Relaxed point defects in Ni3WMo2Pd3 (Pmmn)

Each is one defect in a periodic cell, named by the atoms that it adds and removes. Nearby atoms may have rearranged, and its site needn't be the most stable one. Unless it was free, the lattice is the bulk crystal's, which may come from another functional.

One Ni vacancy (Mo24Ni35Pd36W12), relaxed in r2SCAN:
107
Lattice="2.686 -7.5773 0 5.3719 7.5773 0 5.3719 -15.1546 23.8734" pbc="T T T"
Ni 3.357 -6.63 0.533
Ni 3.353 -2.843 0.602
Ni 6.043 -2.841 0.605
Ni 3.363 0.949 0.609
Ni 6.038 0.945 0.609
Ni 6.047 4.737 0.602
W 2.013 -4.741 1.851
W 4.699 -4.739 1.851
W 2.015 -0.942 1.851
W 4.7 -0.949 1.862
W 7.387 -0.944 1.851
W 4.701 2.843 1.862
Ni 3.357 -6.63 3.1
Ni 3.355 -2.842 3.122
Ni 6.043 -2.841 3.125
Ni 3.356 0.948 3.127
Ni 6.044 0.946 3.127
Ni 6.046 4.737 3.122
Ni 4.699 -8.523 4.32
Ni 2.016 -4.737 4.32
Ni 4.698 -4.737 4.319
Ni 7.388 -4.736 4.326
Ni 4.699 -0.947 4.326
Ni 7.388 -0.946 4.319
Mo 3.357 -6.63 5.561
Mo 6.043 -6.629 5.57
Mo 3.357 -2.842 5.567
Mo 6.043 -2.841 5.569
Mo 8.73 -2.841 5.567
Mo 6.043 0.946 5.57
Pd 4.7 -8.524 6.967
Pd 2.015 -4.737 6.967
Pd 4.7 -4.736 6.967
Pd 7.387 -4.735 6.97
Pd 4.7 -0.947 6.97
Pd 7.387 -0.947 6.967
Pd 6.043 -10.419 8.443
Pd 3.357 -6.63 8.443
Pd 6.043 -6.63 8.443
Pd 8.73 -6.63 8.443
Pd 6.043 -2.841 8.444
Pd 8.73 -2.842 8.443
Mo 4.701 -12.313 9.826
Mo 4.7 -8.524 9.826
Mo 7.386 -8.525 9.826
Mo 4.7 -4.736 9.826
Mo 7.387 -4.736 9.826
Mo 7.387 -0.947 9.826
Pd 6.044 -10.419 11.221
Pd 3.357 -6.63 11.223
Pd 6.043 -6.629 11.22
Pd 8.729 -6.631 11.22
Pd 6.043 -2.841 11.222
Pd 8.729 -2.841 11.221
Pd 4.7 -12.313 12.665
Pd 7.386 -12.313 12.668
Pd 4.7 -8.525 12.665
Pd 7.386 -8.525 12.665
Pd 10.073 -8.525 12.668
Pd 7.387 -4.736 12.665
Mo 6.043 -14.207 14.059
Mo 6.043 -10.419 14.06
Mo 8.729 -10.419 14.059
Mo 6.044 -6.629 14.059
Mo 8.729 -6.631 14.059
Mo 8.73 -2.841 14.06
Pd 4.702 -12.318 15.444
Pd 7.385 -12.313 15.447
Pd 4.699 -8.52 15.444
Pd 7.386 -8.524 15.442
Pd 10.074 -8.525 15.447
Pd 7.387 -4.737 15.442
Pd 8.727 -14.208 16.919
Pd 6.038 -10.416 16.923
Pd 8.729 -10.419 16.924
Pd 11.421 -10.421 16.923
Pd 8.732 -6.63 16.919
Pd 6.043 -14.207 16.957
Mo 7.396 -16.093 18.323
Mo 4.69 -12.322 18.323
Mo 7.395 -12.327 18.317
Mo 10.075 -12.307 18.308
Mo 7.384 -8.53 18.308
Mo 10.064 -8.51 18.317
Ni 8.722 -14.204 19.558
Ni 6.046 -10.443 19.55
Ni 8.729 -10.419 19.55
Ni 11.413 -10.394 19.55
Ni 8.737 -6.633 19.558
Ni 7.377 -19.891 20.731
Ni 7.396 -16.102 20.731
Ni 10.069 -16.106 20.741
Ni 7.39 -12.318 20.731
Ni 10.076 -12.308 20.741
Ni 10.069 -8.52 20.731
W 6.043 -14.207 21.896
W 8.731 -18.01 22.007
W 8.721 -14.207 22.006
W 11.423 -14.208 22.006
W 8.729 -10.419 22.01
W 11.413 -10.405 22.007
Ni 7.382 -19.9 23.251
Ni 7.391 -16.093 23.251
Ni 10.069 -16.105 23.263
Ni 7.388 -12.32 23.251
Ni 10.076 -12.31 23.263
Ni 10.071 -8.517 23.251
